Relaxed surfaces of TeGe2Se (P63mc)

Miller indices refer to the conventional cell with roughly a = 3.9 Å, c = 15.9 Å. A slab's termination, or an adsorbate's site, needn't be the most stable one. Unless it was free, the lattice is the bulk crystal's, which may come from another functional.

A (0001) slab (4 Ge, 2 Se and 2 Te atoms), relaxed in r2SCAN+rVV10 with the first 4 atoms held:
8
Lattice="3.8882 0 0 -1.9441 3.3673 0 0 0 26.9078" pbc="T T F"
Ge 0 0 10.554
Se 1.944 1.122 11.835
Te 0 2.245 15.072
Ge 1.944 1.122 16.597
Te 1.944 1.122 7.147
Ge 0 2.245 8.67
Ge 0 0 18.492
Se 0 2.245 19.769

A (1 1 -2 10) slab (36 Ge, 18 Se and 18 Te atoms), relaxed in r2SCAN+rVV10 with the first 32 atoms held:
72
Lattice="6.7346 0 0 0 25.1054 0 0 0 27.7445" pbc="T T F"
Se 4.49 4.989 12.004
Ge 1.122 12.518 12.001
Se 5.612 17.542 12.004
Ge 2.245 25.071 12.001
Te 2.245 10.048 12.05
Te 1.122 22.601 12.05
Ge 3.367 2.673 12.241
Ge 0 15.225 12.241
Se 1.122 3.483 13.234
Ge 4.49 11.013 13.231
Se 2.245 16.036 13.234
Ge 5.612 23.566 13.231
Te 5.612 8.542 13.28
Te 4.49 21.095 13.28
Ge 0 1.167 13.472
Ge 3.367 13.72 13.472
Se 4.49 1.978 14.464
Te 2.245 7.037 14.51
Ge 1.122 9.507 14.461
Se 5.612 14.531 14.464
Te 1.122 19.59 14.51
Ge 2.245 22.06 14.461
Ge 0 12.214 14.702
Ge 3.367 24.767 14.702
Se 1.122 0.472 15.694
Te 5.612 5.531 15.741
Ge 4.49 8.002 15.691
Se 2.245 13.025 15.694
Te 4.49 18.084 15.741
Ge 5.612 20.555 15.691
Ge 3.367 10.709 15.932
Ge 0 23.261 15.932
Te 1.264 3.853 7.076
Te 2.104 16.405 7.076
Te 4.643 2.166 8.284
Te 5.459 14.719 8.284
Ge 5.955 4.548 8.594
Ge 4.147 17.101 8.594
Ge 2.352 3.061 9.31
Ge 1.016 15.613 9.31
Te 1.194 0.61 9.568
Te 2.173 13.163 9.568
Ge 3.106 5.484 9.895
Ge 0.261 18.037 9.895
Ge 5.65 1.499 10.723
Ge 4.452 14.051 10.723
Te 5.591 11.579 10.803
Te 4.511 24.132 10.803
Se 1.114 6.405 10.947
Se 2.254 18.958 10.947
Ge 6.717 4.275 11.09
Ge 3.385 16.828 11.09
Ge 1.134 6.352 16.897
Se 5.628 11.593 16.902
Ge 2.234 18.905 16.897
Se 4.474 24.146 16.902
Ge 0.018 9.304 17.109
Ge 3.349 21.857 17.109
Te 2.204 3.988 17.184
Te 1.163 16.541 17.184
Ge 4.273 5.335 18.134
Se 2.298 10.087 18.107
Ge 5.829 17.888 18.134
Se 1.069 22.639 18.107
Ge 3.492 7.842 18.482
Ge 6.61 20.395 18.482
Se 5.704 8.696 19.334
Se 4.398 21.249 19.334
Ge 0.36 6.503 19.392
Ge 3.007 19.055 19.392
Se 2.333 7.339 20.512
Se 1.034 19.892 20.512

A (10-11) slab (16 Ge, 8 Se and 8 Te atoms), relaxed in r2SCAN+rVV10 with the first 12 atoms held:
32
Lattice="3.8882 0 0 1.9441 16.2376 0 0 0 26.8874" pbc="T T F"
Te 1.944 6.602 11.206
Ge 3.888 1.949 11.367
Te 3.888 14.604 11.755
Se 1.944 11.205 12.182
Se 1.944 2.97 12.731
Ge 3.888 9.719 13.014
Ge 1.944 15.864 13.169
Ge 1.944 7.628 13.718
Te 3.888 5.904 14.5
Ge 1.944 1.251 14.661
Te 1.944 13.906 15.049
Se 3.888 10.507 15.476
Ge 1.944 9.444 7.446
Te 3.888 7.595 7.833
Te 1.944 15.358 8.203
Ge 1.944 2.328 8.375
Se 3.888 12.086 9.065
Se 3.888 3.594 9.498
Ge 1.944 0.094 9.667
Ge 1.944 10.708 9.703
Ge 3.888 8.33 10.442
Se 3.888 2.318 15.978
Ge 1.944 9.001 16.207
Ge 3.888 15.184 16.445
Ge 3.888 6.701 17.091
Ge 3.888 0.824 18.024
Te 1.944 5.211 18.012
Te 3.888 13.455 18.524
Se 1.944 9.831 18.561
Ge 3.888 8.252 19.135
Se 1.944 1.76 19.216
Ge 1.944 15.005 19.611
